Relaxed structures from a DFT study of gaseous TaCl4(OH); name: tetrachloro(hydroxo)tantalum

They can include metastable forms and fragments. An ion may have rearranged or come apart. Learned potentials proposed many of the starting structures.

The neutral form of TaCl4(OH) (4 Cl, 1 H, 1 O and 1 Ta atoms, singlet), relaxed in ωB97X-D3(BJ):
7
pbc="F F F"
Ta -0.225 0.195 -0.146
Cl -1.886 -0.856 -1.302
Cl 1.363 -0.738 -1.592
Cl 0.468 2.284 -0.744
Cl -1.747 1.069 1.355
O 0.628 -0.693 1.259
H 1.398 -1.262 1.17

The cation of TaCl4(OH) (4 Cl, 1 H, 1 O and 1 Ta atoms, charge +1, doublet), relaxed in ωB97X-D3(BJ):
7
pbc="F F F"
Ta 0.069 0.233 0.139
Cl -1.303 0.545 2.149
Cl -1.564 -1.434 0.581
Cl -0.449 2.23 -0.677
Cl 1.977 0.337 1.265
O 0.581 -0.648 -1.362
H 0.689 -1.263 -2.095

The anion of TaCl4(OH) (4 Cl, 1 H, 1 O and 1 Ta atoms, charge -1, doublet), relaxed in ωB97X-D3(BJ):
7
pbc="F F F"
Ta 0.136 -0.237 0.137
Cl 2.083 -1.224 -0.865
Cl 1.298 0.211 2.132
Cl -1.013 -2.289 0.102
Cl -1.856 0.884 1.02
O 0.044 1.019 -1.298
H -0.692 1.635 -1.228
